Relaxed crystal structures

LiBaP (P-6m2), relaxed in r2SCAN:
{"group": "P-6m2", "cell": {"a": 4.417, "c": 4.514}, "sites": [["Ba", "1a", 0, 0, 0], ["Li", "1d", "1/3", "2/3", 0.5], ["P", "1f", "2/3", "1/3", 0.5]]}

Ba2SiP4 (I-42d), relaxed in r2SCAN:
{"group": "I-42d", "cell": {"a": 9.959, "c": 7.373}, "sites": [["Ba", "8d", 0.3808, 0.25, 0.125], ["Si", "4a", 0, 0, 0], ["P", "16e", 0.066, 0.1546, 0.2023]]}

LiBaP7 (R3m), relaxed in r2SCAN:
{"group": "R3m", "cell": {"a": 7.015, "c": 17.291}, "sites": [["Ba", "3a", 0, 0, 0.667], ["Li", "3a", 0, 0, 0.1761], ["P", "3a", 0, 0, 0.0318], ["P", "9b", 0.1614, -0.1614, -0.0217], ["P", "9b", 0.1084, -0.1084, 0.861]]}

LiBaP7 (Ama2), relaxed in r2SCAN:
{"group": "Ama2", "cell": {"a": 9.807, "b": 9.23, "c": 9.714}, "sites": [["Ba", "4b", 0.25, 0.4058, 0.868], ["Li", "4a", 0, 0, -0.0357], ["P", "4b", 0.25, -0.0144, 0.0371], ["P", "8c", 0.0749, 0.7243, 0.8727], ["P", "4b", 0.25, 0.7506, 0.0101], ["P", "4b", 0.25, 0.0481, 0.8234], ["P", "8c", 0.1354, 0.8709, 0.7114]]}

BaAgP7 (P21), relaxed in r2SCAN:
{"group": "P2_1", "cell": {"a": 9.443, "b": 9.973, "c": 6.56, "beta": 131.43}, "sites": [["Ba", "2a", 0.3958, 0.25, 0.0731], ["Ag", "2a", 0.9334, 0.5123, 0.0142], ["P", "2a", -0.0136, 0.238, 0.0312], ["P", "2a", 0.6587, 0.4095, 0.9569], ["P", "2a", 0.6033, 0.0766, 0.8918], ["P", "2a", 0.6764, 0.2408, 0.7622], ["P", "2a", 0.0513, 0.2082, 0.4122], ["P", "2a", 0.8412, 0.3385, 0.3745], ["P", "2a", 0.8071, 0.1077, 0.3247]]}

LiBaP7 (Ama2), relaxed in r2SCAN:
{"group": "Ama2", "cell": {"a": 9.913, "b": 9.081, "c": 10.002}, "sites": [["Li", "4a", 0, 0, 0], ["Ba", "4b", 0.25, 0.122, 0.4166], ["P", "4b", 0.25, 0.1046, 0.7433], ["P", "4b", 0.25, 0.1848, 0.065], ["P", "4b", 0.25, 0.4927, 0.4321], ["P", "8c", 0.0796, 0.3101, 0.9853], ["P", "8c", 0.1327, 0.3122, 0.7781]]}

LiBaP7 (P-1), relaxed in r2SCAN:
{"group": "P-1", "cell": {"a": 9.65, "b": 6.955, "c": 7.76, "alpha": 86.91, "beta": 86.6, "gamma": 76.76}, "sites": [["Ba", "2i", 0.909, 0.3149, 0.7968], ["Li", "2i", 0.4165, 0.9676, 0.7823], ["P", "2i", 0.9393, 0.8117, 0.8362], ["P", "2i", 0.6278, 0.1446, 0.7458], ["P", "2i", 0.6217, 0.6642, 0.8524], ["P", "2i", 0.7152, 0.9032, -0.0719], ["P", "2i", 0.9019, 0.766, 0.5738], ["P", "2i", 0.6992, 0.984, 0.5154], ["P", "2i", 0.6862, 0.6708, 0.5813]]}

BaAgP7 (P-1), relaxed in r2SCAN:
{"group": "P-1", "cell": {"a": 9.59, "b": 6.966, "c": 7.697, "alpha": 86.9, "beta": 85.75, "gamma": 77.03}, "sites": [["Ba", "2i", 0.8988, 0.3174, 0.8035], ["Ag", "2i", 0.3847, 0.9699, 0.7962], ["P", "2i", 0.9335, 0.8141, 0.8362], ["P", "2i", 0.6232, 0.144, 0.7215], ["P", "2i", 0.6089, 0.6732, 0.8362], ["P", "2i", 0.7052, 0.9106, 0.9123], ["P", "2i", 0.9089, 0.7591, 0.5699], ["P", "2i", 0.7092, 0.9757, 0.4965], ["P", "2i", 0.691, 0.6662, 0.5668]]}

LiBaP7 (P-1), relaxed in r2SCAN:
{"group": "P-1", "cell": {"a": 10.931, "b": 7.013, "c": 6.717, "alpha": 96.91, "beta": 92.51, "gamma": 103.72}, "sites": [["Ba", "2i", 0.9207, 0.2271, 0.7715], ["Li", "2i", 0.4842, 0.577, 0.8116], ["P", "2i", 0.9458, 0.7416, 0.7775], ["P", "2i", 0.6627, 0.8685, 0.7553], ["P", "2i", 0.6896, 0.4403, 0.9276], ["P", "2i", 0.7833, 0.7557, 0.9549], ["P", "2i", 0.8461, 0.5741, 0.5054], ["P", "2i", 0.664, 0.6613, 0.49], ["P", "2i", 0.6658, 0.371, 0.6035]]}
